Relaxed structures: amorphous Bi36Zr35Hf29 oxide

A learned potential made each cell by melting and quenching, and DFT then relaxed it at 0 K.

A cell of the glass, with its volume free (Bi12Hf10O62Zr12), relaxed in r2SCAN+rVV10:
96
Lattice="10.9743 0 0 0 10.9743 0 0 0 10.9743" pbc="T T T"
Zr 1.756 6.798 0.02
O 7.088 4.979 0.537
O 5.034 6.568 0.6
O 9.265 6.886 0.552
Bi 10.926 10.381 0.639
O 8.405 1.94 0.902
Zr 7.371 6.851 1.141
O 5.714 0.543 1.156
O 0.507 5.635 1.407
O 1.985 10.345 1.53
O 4.832 3.552 1.641
Bi 9.596 3.83 1.641
Zr 6.51 2.422 1.756
O 2.333 7.443 1.909
O 7.368 9.301 1.852
O 4.47 8.952 2.055
Bi 2.094 3.963 2.409
Zr 4.403 6.939 2.514
O 10.445 8.973 2.483
O 0.279 2.767 2.637
Hf 5.666 10.385 2.841
O 6.293 6.423 2.948
Hf 10.847 6.875 2.863
O 7.648 3.684 3.085
O 8.656 7.161 3.061
Hf 2.533 9.274 3.171
O 6.175 1.341 3.522
Hf 8.676 9.241 3.496
O 3.858 10.839 3.634
O 9.786 5.198 3.687
O 3.742 5.396 3.705
O 8.852 0.304 3.885
O 1.275 5.405 3.927
O 3.07 2.596 4.054
Zr 7.684 5.496 4.172
O 1.144 7.94 4.2
O 3.775 7.921 4.286
O 6.699 9.479 4.335
Bi 10.912 1.023 4.494
O 1.767 10.268 4.867
Zr 4.319 3.899 5.008
Bi 7.615 1.723 5.143
Hf 2.499 6.639 5.163
O 9.623 8.723 5.225
Zr 3.255 0.822 5.334
O 9.699 2.539 5.326
O 6.237 4.451 5.331
Bi 10.819 4.473 5.423
O 7.202 7.185 5.701
O 8.786 5.268 6.021
O 1.616 1.627 6.215
O 4.559 2.239 6.249
O 0.112 6.661 6.215
Zr 0.637 8.976 6.202
O 3.228 5.007 6.253
Zr 6.326 9.092 6.318
O 4.453 10.349 6.467
O 7.436 10.937 6.49
O 10.49 10.96 6.512
Hf 9.086 7.312 6.621
O 2.456 7.996 6.684
Bi 6.903 5.221 7.487
O 7.808 8.751 7.643
O 1.537 10.082 7.73
O 5.111 8.152 7.755
O 10.27 8.621 7.836
Zr 8.97 10.504 7.878
Hf 3.395 9.414 7.993
Zr 0.941 1.094 8.124
O 7.752 3.399 8.195
Bi 5.207 1.648 8.25
O 8.795 6.322 8.49
O 3.321 0.641 8.568
O 1.243 3.154 8.605
Bi 10.34 4.497 8.579
Bi 2.758 4.718 8.599
O 9.947 1.281 8.753
O 7.496 0.565 9.046
O 5.248 5.65 9.094
O 4.178 3.274 9.23
O 0.365 6.147 9.547
O 2.995 7.677 9.557
Hf 5.02 7.542 9.713
Hf 8.257 2.283 9.815
Zr 9.767 7.709 9.782
O 4.527 9.717 9.889
O 9.176 9.698 10.012
O 1.283 0.382 10.123
O 9.741 3.635 10.334
O 6.954 7.892 10.341
O 6.318 2.705 10.503
Bi 7.007 10.104 10.733
Hf 5.158 4.432 10.832
O 0.484 8.465 10.796
Bi 3.291 0.358 10.916
O 2.971 5.066 10.856

A cell of the glass, with its volume free (Bi12Hf10O62Zr12), relaxed in r2SCAN+rVV10:
96
Lattice="11.056 0 0 0 11.056 0 0 0 11.056" pbc="T T T"
Hf 3.769 6.376 0.013
Zr 2.451 0.547 0.224
Bi 0.483 5.877 0.205
O 0.845 10.34 0.201
Zr 8.242 4.723 0.388
O 7.19 0.871 0.509
O 2.189 7.49 0.615
Bi 9.022 10.682 0.591
O 7.58 9.08 0.742
O 6.521 3.641 0.877
Zr 5.412 9.532 0.931
O 4.974 7.618 1.185
O 3.401 10.131 1.245
O 10.396 8.629 1.364
O 4.095 5.105 1.51
O 9.703 5.981 1.481
O 7.202 6.186 1.532
Zr 1.319 8.944 1.74
O 1.467 1.434 1.802
O 9.112 3.542 1.81
O 1.069 5.098 2.247
Bi 8.624 7.677 2.344
O 9.461 0.41 2.541
Bi 3.136 2.881 2.61
O 4.994 1.761 2.723
Bi 7.122 2.404 2.661
Zr 5.541 5.899 2.711
O 5.957 10.246 2.688
Zr 10.247 4.642 3.131
Hf 0.162 0.944 3.293
O 1.199 10.295 3.324
O 1.331 7.625 3.399
O 0.207 2.892 3.695
O 6.487 4.354 3.691
O 4.027 6.745 3.907
Hf 2.128 5.867 4.108
O 9.167 6.213 4.101
Zr 4.855 0.155 4.165
O 3.044 1.404 4.376
O 3.16 4.127 4.419
O 6.542 6.903 4.415
O 3.771 9.452 4.392
Bi 7.969 10.243 4.478
O 6.821 1.072 4.558
O 8.982 3.742 4.894
O 0.371 5.052 4.946
Bi 1.772 9.169 5.093
Zr 7.662 5.256 5.238
O 10.104 9.314 5.175
Hf 4.987 7.982 5.304
O 6.15 9.574 5.259
O 10.735 1.034 5.37
Hf 10.86 3.074 5.756
Zr 3.416 2.65 6.015
O 2.21 6.745 6.015
Bi 10.493 7.165 5.971
O 4.863 0.837 6.214
O 5.266 3.522 6.31
O 8.285 11.038 6.524
O 1.534 3.042 6.562
Bi 6.891 1.805 6.68
O 8.852 6.182 6.766
Hf 10.242 10.591 6.778
O 5.014 6.658 6.881
O 1.233 10.262 7.048
O 4.276 9.271 7.143
O 7.342 4.535 7.312
O 9.98 3.038 7.717
O 3.332 4.484 7.718
O 10.022 8.612 7.711
Hf 5.419 4.891 7.831
Hf 2.088 6.018 7.889
O 3.373 1.804 7.96
O 0.114 5.794 8.045
O 6.937 8.131 8.011
Zr 4.382 0.017 8.175
Hf 9.173 4.876 8.371
Hf 5.019 8.039 8.559
O 6.115 1.012 8.681
O 10.433 0.02 8.787
O 2.912 7.481 8.938
Bi 1.052 9.471 9.084
Bi 8.512 8.324 9.252
Zr 3.109 3.135 9.428
O 5.122 3.662 9.38
O 2.759 10.708 9.398
O 5.172 6.262 9.584
Bi 10.365 2.115 9.718
O 7.924 3.424 9.726
O 8.512 6.216 9.763
O 5.177 9.603 9.84
O 1.424 2.16 10.074
O 2.395 5.034 10.126
O 10.218 4.322 10.284
Zr 6.274 2.276 10.392
O 4.075 1.821 10.797

A cell of the glass, with its volume free (Bi14Hf10O65Zr12), relaxed in r2SCAN+rVV10:
101
Lattice="11.3 0 0 0 11.3 0 0 0 11.3" pbc="T T T"
O 4.446 4.25 0.183
O 8.756 6.993 0.32
O 7.148 10.226 0.393
O 5.016 0.819 0.604
Bi 1.762 2.831 0.633
O 0.317 5.559 0.555
O 7.217 4.91 0.764
O 3.286 9.506 0.929
Zr 8.406 3.112 1.148
O 2.297 0.802 1.356
Bi 8.571 9.019 1.502
O 4.01 6.222 1.687
Zr 4.774 8.41 1.698
Hf 6.669 0.553 1.779
O 0.034 2.077 1.805
O 6.389 2.762 1.759
Zr 1.739 6.192 1.851
Zr 5.231 4.455 2.111
O 6.878 7.869 2.129
Hf 8.312 6.105 2.18
Bi 0.599 11.068 2.236
O 5.426 10.225 2.294
O 9.367 4.397 2.436
O 8.504 1.552 2.584
O 3.705 3.148 2.636
O 1.282 7.796 2.783
O 1.374 4.631 3.144
O 6.774 5.434 3.248
O 9.352 7.543 3.191
O 7.871 10.417 3.167
Bi 3.553 1.196 3.573
O 5.91 0.953 3.681
Bi 11.053 3.109 3.651
O 4.094 8.334 3.691
O 10.791 0.619 3.937
O 1.907 10.494 3.905
O 4.664 4.836 4.211
Hf 8.765 0.58 4.359
O 1.726 2.307 4.423
Bi 5.997 9.985 4.384
Hf 2.223 8.346 4.472
Zr 2.811 4.108 4.645
Bi 6.338 2.932 4.87
O 2.519 6.367 4.996
Bi 5.839 6.497 4.972
Zr 9.685 8.137 5.115
O 0.271 8.888 5.118
O 4.23 2.464 5.319
O 7.615 8.559 5.426
O 8.958 2.311 5.482
O 9.553 10.419 5.628
O 7.232 0.138 5.697
O 10.001 6.26 5.655
Bi 0.502 10.967 5.798
O 6.942 4.991 5.981
O 2.377 4.345 6.611
O 2.46 8.451 6.627
O 6.6 2.547 7.017
O 4.771 5.985 7.029
Hf 7.923 9.944 6.973
Zr 2.738 6.384 7.062
O 9.471 8.467 7.241
O 5.815 9.823 7.172
Bi 4.864 0.473 7.4
Zr 8.689 2.306 7.441
Bi 10.317 5.237 7.388
O 2.704 11.08 7.384
Hf 6.085 4.52 7.764
O 10.643 1.833 7.876
O 0.843 6.182 7.91
O 8.393 0.42 8.109
O 0.14 10.138 8.053
O 4.544 3.36 8.415
O 8.12 4.193 8.37
Bi 2.442 3.024 8.462
Hf 2.184 9.435 8.518
O 3.331 7.39 8.882
Bi 5.434 8.314 8.929
O 7.858 9.28 9.039
Zr 10.07 8.759 9.054
O 9.852 6.483 9.199
O 5.924 0.523 9.314
Zr 11.246 0.555 9.357
O 4.009 9.905 9.449
O 6.137 5.643 9.497
O 2.433 4.875 9.623
O 0.657 8.268 9.684
O 1.658 10.891 10.03
Hf 7.729 11.155 10.02
Zr 0.867 6.281 10.067
O 9.846 10.622 10.22
O 3.335 1.867 10.28
O 0.597 2.177 10.302
Zr 8.186 5.472 10.27
Bi 5.417 2.478 10.499
Hf 4.066 6.035 10.674
O 9.216 3.907 10.78
O 5.186 7.68 11.053
Hf 3.414 11.08 11.092
O 7.837 1.417 11.279
O 2.357 6.898 11.277

A cell of the glass, with its volume free (Bi12Hf10O64Zr13), relaxed in r2SCAN+rVV10:
99
Lattice="11.2602 0 0 0 11.2602 0 0 0 11.2602" pbc="T T T"
O 0.58 5.507 0.357
Bi 7.868 7.253 0.393
Hf 9.859 4.714 0.462
O 5.266 6.382 0.539
Bi 3.612 2.629 0.617
O 0.921 8.408 0.712
O 3.11 10.591 0.943
O 0.975 1.305 1.028
Bi 8.977 10.618 0.959
Hf 1.145 10.396 1.543
O 9.648 6.485 1.56
O 6.686 3.581 1.817
O 7.637 9.035 1.796
Hf 0.447 6.858 1.927
O 9.429 3.542 2.048
Zr 5.557 5.203 2.136
O 3.801 4.043 2.283
O 10.427 9.776 2.267
O 2.381 6.556 2.428
Bi 5.252 10.596 2.373
O 7.136 6.458 2.615
Bi 0.22 2.144 2.949
O 4.967 8.573 2.895
O 2.087 9.29 3.113
O 0.424 5.025 3.323
O 0.83 0.106 3.429
Zr 7.934 3.36 3.422
Hf 7.028 8.213 3.613
O 3.937 0.355 3.684
O 7.052 1.617 3.754
Zr 2.49 4.83 3.762
O 4.47 6.101 3.761
O 11.148 7.677 3.754
O 1.974 2.796 3.892
Zr 3.255 7.844 3.95
O 6.585 10.21 4.114
O 6.239 4.277 4.23
Hf 10.463 9.61 4.28
O 9.404 0.055 4.413
Bi 4.919 2.363 4.561
Bi 10.168 5.958 4.653
Hf 2.386 10.737 4.67
O 8.788 8.441 4.765
O 2.19 6.435 5.118
O 8.829 3.664 5.228
Zr 7.646 0.273 5.275
O 6.459 7.363 5.363
O 3.41 9.217 5.412
O 3.708 4.146 5.454
Zr 5.334 5.646 5.636
O 0.612 9.865 5.711
O 5.839 1.211 6.214
O 2.303 0.504 6.446
O 0.017 6.052 6.486
O 8.449 6.039 6.802
O 4.109 6.828 6.767
Hf 7.909 8.073 6.794
O 8.013 10.146 6.755
Bi 2.124 2.776 6.917
O 8.464 1.534 6.959
O 6.228 4.517 7.002
Zr 8.101 3.643 7.148
Zr 2.015 6.549 7.215
Zr 1.354 10.384 7.602
O 2.118 8.536 7.915
O 3.957 2.468 7.98
O 2.385 4.679 7.977
O 9.568 8.137 7.971
Hf 9.971 6.108 8.148
O 6.398 8.079 8.074
Hf 5.476 1.017 8.24
Zr 4.479 8.375 8.178
O 4.288 10.512 8.238
Zr 8.767 0.12 8.329
O 9.623 4.132 8.29
O 10.831 10.952 8.34
O 1.082 2.495 8.848
O 6.657 2.752 8.782
Bi 4.721 4.363 8.904
O 0.671 6.272 8.914
O 6.963 0.006 9.091
O 3.671 6.661 9.162
O 1.825 11.159 9.558
Zr 1.107 4.428 9.8
O 9.355 1.179 10.007
Bi 10.874 8.51 10.014
Zr 0.089 1.234 10.204
O 9.659 6.52 10.184
O 4.701 1.08 10.283
O 4.392 8.866 10.279
Hf 3.612 10.726 10.253
O 2.863 4.174 10.643
O 8.923 9.099 10.748
O 10.978 3.252 10.822
O 8.096 4.517 10.83
Bi 7.19 2.627 10.945
O 5.277 3.627 11.003
Bi 3.411 7.153 11.218
O 11.022 10.641 11.204

A cell of the glass, with its volume free (Bi12Hf10O62Zr12), relaxed in r2SCAN+rVV10:
96
Lattice="11.129 0 0 0 11.129 0 0 0 11.129" pbc="T T T"
O 6.844 2.159 0.126
O 7.801 5.198 0.621
O 4.022 9.287 0.586
O 8.438 10.89 0.686
O 0.039 9.419 0.913
Hf 2.075 8.941 1.074
Zr 3.678 5.572 1.273
O 8.523 8.107 1.279
O 4.962 4.067 1.461
O 10.686 0.797 1.586
O 2.029 10.821 1.65
O 1.282 3.031 1.725
O 5.463 6.815 1.718
O 6.014 10.474 1.794
Bi 2.952 1.589 1.91
Hf 7.407 6.581 2.124
Zr 10.438 7.677 2.06
O 3.125 7.42 2.173
O 0.707 6.197 2.253
Hf 4.996 8.731 2.301
Bi 9.152 2.096 2.391
Hf 7.976 9.881 2.42
O 1.048 8.696 3.001
O 10 3.978 3.081
Zr 0.382 10.726 3.056
Bi 6.12 3.074 3.246
Hf 0.797 4.498 3.205
O 7.193 4.963 3.276
O 9.154 6.612 3.301
O 6.812 8.423 3.26
O 9.77 9.484 3.252
O 2.876 4.757 3.435
O 7.854 0.459 3.521
O 3.728 9.378 3.69
O 1.765 1.001 3.791
O 10.216 1.243 4.138
O 4.238 1.879 4.174
Bi 2.571 7.546 4.265
O 8.079 2.937 4.557
Hf 8.861 4.942 4.576
O 5.234 4.043 4.9
O 1.096 3.362 4.961
O 11.002 5.704 5.014
O 4.615 7.348 5.125
Zr 3.206 3.44 5.168
O 0.551 10.455 5.249
Bi 3.798 0.033 5.293
Hf 8.445 1.111 5.418
Zr 0.657 1.402 5.577
O 7.377 6.039 5.667
Bi 10.342 8.791 5.787
O 6.027 11.127 5.766
Bi 6.87 8.961 5.871
Zr 5.316 5.734 5.978
O 8.687 10.245 5.963
O 2.515 1.808 6.468
O 3.389 4.922 6.484
O 9.209 4.511 6.61
O 10.117 1.623 6.732
Bi 0.224 4.88 6.997
O 7.474 1.739 7.126
O 8.418 7.97 7.271
O 0.373 8.719 7.513
O 3.942 11.06 7.552
Zr 8.006 5.911 7.684
Zr 5.993 0.478 7.879
O 5.926 5.889 7.864
O 6.342 9.469 7.904
O 4.929 2.369 8.392
O 10.15 6.109 8.495
O 1.644 6.306 8.454
Bi 9.015 2.151 8.641
Zr 3.263 1.475 8.751
O 1.911 3.174 8.827
Bi 3.26 5.073 8.992
O 8.045 4.251 9.133
Hf 7.947 8.867 9.148
Zr 0.372 7.757 9.22
O 7.677 0.171 9.269
O 7.946 6.925 9.579
O 9.855 9.337 9.617
O 4.924 0.198 9.801
Bi 4.475 8.609 9.751
O 11.009 1.242 9.981
O 1.91 8.592 10.238
Zr 9.384 5.539 10.444
O 6.469 9.115 10.533
O 10.45 3.872 10.557
Bi 6.287 4.066 10.558
O 4.14 6.55 10.592
Hf 1.089 2.95 10.708
O 2.625 1.551 10.751
O 2.44 4.601 11.046
Hf 10.257 10.826 10.962
Zr 6.459 0.161 11.058
O 10.656 6.937 11.102

A cell of the glass, with its volume free (Bi12Hf10O62Zr12), relaxed in r2SCAN+rVV10:
96
Lattice="11.1119 0 0 0 11.1119 0 0 0 11.1119" pbc="T T T"
O 6.308 0.995 0.013
Bi 0.91 6.881 0.162
O 0.848 4.642 0.308
Bi 6.289 9.507 0.253
O 3.353 8.473 0.546
O 7.642 3.42 0.618
O 8.287 9.116 0.654
O 1.198 10.16 0.699
O 10.427 7.964 0.994
Hf 10.054 10.008 0.955
O 9.012 0.697 1.343
Hf 5.856 2.859 1.318
Bi 8.572 6.884 1.417
Zr 4.653 6.507 1.513
O 1.567 1.723 1.64
O 6.217 7.686 1.62
O 5.217 4.692 1.906
Bi 11.092 3.726 2.124
Bi 2.64 9.546 2.274
O 4.346 1.787 2.409
O 10.285 5.731 2.593
O 6.834 1.977 2.935
O 10.077 10.224 2.95
O 3.767 7.281 3.142
O 6.764 10.376 3.145
O 1.832 4.089 3.229
Zr 8.514 0.579 3.312
Zr 2.511 2.198 3.36
O 8.498 7.774 3.371
O 1.343 8.338 3.491
O 7.771 4.85 3.726
Zr 5.356 0.782 4.027
O 9.191 2.299 4.045
O 3.312 0.343 4.17
Bi 6.491 8.483 4.234
O 0.838 1.463 4.433
Bi 9.473 5.723 4.593
Zr 7.223 3.237 4.743
Hf 2.518 7.136 4.733
Bi 10.051 8.95 4.732
O 5.044 2.67 4.897
O 10.825 4.018 5.039
O 7.103 1.149 5.212
O 9.38 11 5.247
Bi 1.654 10.629 5.334
O 5.478 10.189 5.398
O 3.201 5.345 5.559
Zr 10.265 2.005 5.838
O 0.818 6.566 5.81
O 8.022 8.664 5.841
O 3.17 8.544 5.855
O 2.538 2.864 6.039
Zr 1.275 4.516 6.159
O 8.615 3.335 6.34
O 6.333 4.402 6.278
Zr 4.381 3.88 6.439
O 0.502 0.615 6.812
O 3.057 0.01 6.942
Bi 7.624 11.011 6.883
O 0.121 9.051 7.02
Hf 4.487 9.636 7.064
O 5.842 8.017 7.163
O 9.449 6.708 7.341
O 0.332 3.046 7.447
O 9.358 0.989 7.69
Zr 2.043 1.688 7.771
Hf 7.849 7.824 7.836
Hf 7.608 4.095 7.943
Zr 0.194 7.156 7.889
O 4.374 5.229 8.098
O 1.26 5.297 8.104
O 3.935 2.58 8.163
Zr 10.595 10.551 8.31
O 5.575 10.916 8.252
O 7.027 5.988 8.493
O 8.91 9.376 8.475
O 6.677 2.528 8.651
O 3.819 8.576 8.789
Hf 5.184 6.942 8.858
O 1.405 0.014 9.113
O 9.198 3.895 9.114
Hf 5.145 1.354 9.506
Hf 11.1 4.097 9.483
O 1.03 8.354 9.466
O 1.686 2.611 9.61
O 6.634 8.16 9.714
Bi 3.348 4.334 9.832
O 10.686 6.17 9.761
Hf 2.606 9.584 10.044
O 3.611 0.194 10.298
O 10.376 11.044 10.352
Bi 8.472 1.884 10.562
O 4.403 6.226 10.618
O 4.674 3.005 10.746
Zr 0.99 1.156 10.916
O 10.625 2.542 10.884
